Relaxed crystal structures

LiCr5S8 (C2/m), relaxed in r2SCAN:
{"group": "C2/m", "cell": {"a": 11.978, "b": 6.979, "c": 7.063, "beta": 125.34}, "sites": [["Li", "2c", 0, 0, 0.5], ["Cr", "2a", 0, 0, 0], ["Cr", "2b", 0, 0.5, 0], ["Cr", "4e", 0.25, 0.25, 0], ["Cr", "2d", 0, 0.5, 0.5], ["S", "8j", 0.9947, 0.2579, 0.236], ["S", "4i", 0.2497, 0, 0.2321], ["S", "4i", 0.7441, 0, 0.2273]]}

LiCr5S8 (C2/m), relaxed in r2SCAN:
{"group": "C2/m", "cell": {"a": 11.851, "b": 6.9, "c": 8.331, "beta": 136.52}, "sites": [["Li", "2b", 0, 0.5, 0], ["Cr", "2a", 0, 0, 0], ["Cr", "4i", 0.2533, 0, 0.5099], ["Cr", "4h", 0, 0.2375, 0.5], ["S", "4i", 0.2989, 0, 0.2728], ["S", "4i", 0.7971, 0, 0.2634], ["S", "8j", 0.0449, 0.241, 0.2581]]}

CdCr5S8 (I-4m2), relaxed in r2SCAN:
{"group": "I-4m2", "cell": {"a": 7.346, "c": 9.745}, "sites": [["Cd", "2a", 0, 0, 0], ["Cr", "2d", 0, 0.5, 0.75], ["Cr", "8i", 0.25, 0, 0.6244], ["S", "8i", 0.7814, 0, 0.3733], ["S", "8i", 0.7133, 0, 0.8674]]}

ZnCr5S8 (I-4m2), relaxed in r2SCAN:
{"group": "I-4m2", "cell": {"a": 7.229, "c": 9.649}, "sites": [["Zn", "2a", 0, 0, 0], ["Cr", "2d", 0, 0.5, 0.75], ["Cr", "8i", 0.2506, 0, 0.6245], ["S", "8i", 0.7806, 0, 0.3736], ["S", "8i", 0.7254, 0, 0.8717]]}

AlCr5S8 (F-43m), relaxed in r2SCAN:
{"group": "F-43m", "cell": {"a": 10.056}, "sites": [["Al", "4a", 0, 0, 0], ["Cr", "4c", 0.25, 0.25, 0.25], ["Cr", "16e", 0.6222, 0.6222, 0.6222], ["S", "16e", 0.3853, 0.3853, 0.3853], ["S", "16e", 0.8683, 0.8683, 0.8683]]}

Cr5BS8 (F-43m), relaxed in r2SCAN:
{"group": "F-43m", "cell": {"a": 9.779}, "sites": [["B", "4a", 0, 0, 0], ["Cr", "4c", 0.25, 0.25, 0.25], ["Cr", "16e", 0.6246, 0.6246, 0.6246], ["S", "16e", 0.385, 0.385, 0.385], ["S", "16e", 0.8799, 0.8799, 0.8799]]}

Cr5VS8 (F-43m), relaxed in r2SCAN:
{"group": "F-43m", "cell": {"a": 10.079}, "sites": [["V", "4a", 0, 0, 0], ["Cr", "4c", 0.25, 0.25, 0.25], ["Cr", "16e", 0.6232, 0.6232, 0.6232], ["S", "16e", 0.3851, 0.3851, 0.3851], ["S", "16e", 0.8664, 0.8664, 0.8664]]}

MnCr5S8 (I-4m2), relaxed in r2SCAN:
{"group": "I-4m2", "cell": {"a": 7.271, "c": 9.64}, "sites": [["Mn", "2a", 0, 0, 0], ["Cr", "2d", 0, 0.5, 0.75], ["Cr", "8i", 0.2515, 0, 0.625], ["S", "8i", 0.7814, 0, 0.3733], ["S", "8i", 0.7209, 0, 0.8716]]}
